Relaxed surfaces of RhAuSn2 (P-3m1)

Miller indices refer to the conventional cell with roughly a = 4.2 Å, c = 5.5 Å. A slab's termination, or an adsorbate's site, needn't be the most stable one. Unless it was free, the lattice is the bulk crystal's, which may come from another functional.

A (10-10) slab (3 Au, 3 Rh and 6 Sn atoms), relaxed in RPBE:
12
Lattice="4.2426 0 0 0 5.5992 0 0 0 24.1379" pbc="T T F"
Sn 0 4.277 7.308
Au 2.121 2.663 8.424
Rh 2.121 5.473 8.468
Sn 0 1.193 9.596
Sn 2.121 4.367 10.864
Rh 0 0 12.069
Au 0 2.8 12.069
Sn 2.121 1.232 13.274
Sn 0 4.407 14.542
Rh 2.121 0.126 15.67
Au 2.121 2.936 15.714
Sn 0 1.322 16.83

A (10-10) slab with CO added as an adsorbate (6 Au, 1 C, 1 O, 6 Rh and 12 Sn atoms), relaxed in RPBE with the first 14 atoms held:
26
Lattice="4.2426 5.5992 0 -4.2426 5.5992 0 0 0 24.1379" pbc="T T F"
Sn 0 4.277 6.058
Sn 0 9.876 6.058
Rh -2.121 5.473 7.218
Rh 2.121 5.473 7.218
Au -2.121 8.262 7.174
Au 2.121 8.262 7.174
Sn 0 1.193 8.346
Sn 0 6.792 8.346
Sn -2.121 4.367 9.614
Sn 2.121 4.367 9.614
Rh 0 0 10.819
Au 0 2.8 10.819
Rh 0 5.599 10.819
Au 0 8.399 10.819
Sn 2.121 6.815 12.005
Sn -2.121 6.763 12.193
Sn 0.03 4.438 13.293
Sn -0.03 10.037 13.293
Au -2.122 2.913 14.276
Rh 2.121 5.736 14.444
Au 2.121 2.922 14.525
Rh -2.121 5.623 14.849
Sn -0.069 1.429 15.657
Sn 0.069 7.029 15.657
C -2.122 4.936 16.605
O -2.122 4.527 17.695

A (10-10) slab (6 Au, 6 Rh and 12 Sn atoms), relaxed in RPBE with the first 14 atoms held:
24
Lattice="4.2426 5.5992 0 -4.2426 5.5992 0 0 0 24.1379" pbc="T T F"
Sn 0 4.277 6.058
Sn 0 9.876 6.058
Rh -2.121 5.473 7.218
Rh 2.121 5.473 7.218
Au -2.121 8.262 7.174
Au 2.121 8.262 7.174
Sn 0 1.193 8.346
Sn 0 6.792 8.346
Sn -2.121 4.367 9.614
Sn 2.121 4.367 9.614
Rh 0 0 10.819
Au 0 2.8 10.819
Rh 0 5.599 10.819
Au 0 8.399 10.819
Sn -2.121 6.836 12.029
Sn 2.121 6.834 12.03
Sn -0.001 4.393 13.301
Sn 0.001 9.993 13.301
Rh -2.121 5.718 14.413
Rh 2.121 5.717 14.415
Au -2.122 2.921 14.467
Au 2.121 2.922 14.466
Sn 0 1.309 15.603
Sn -0.001 6.908 15.603
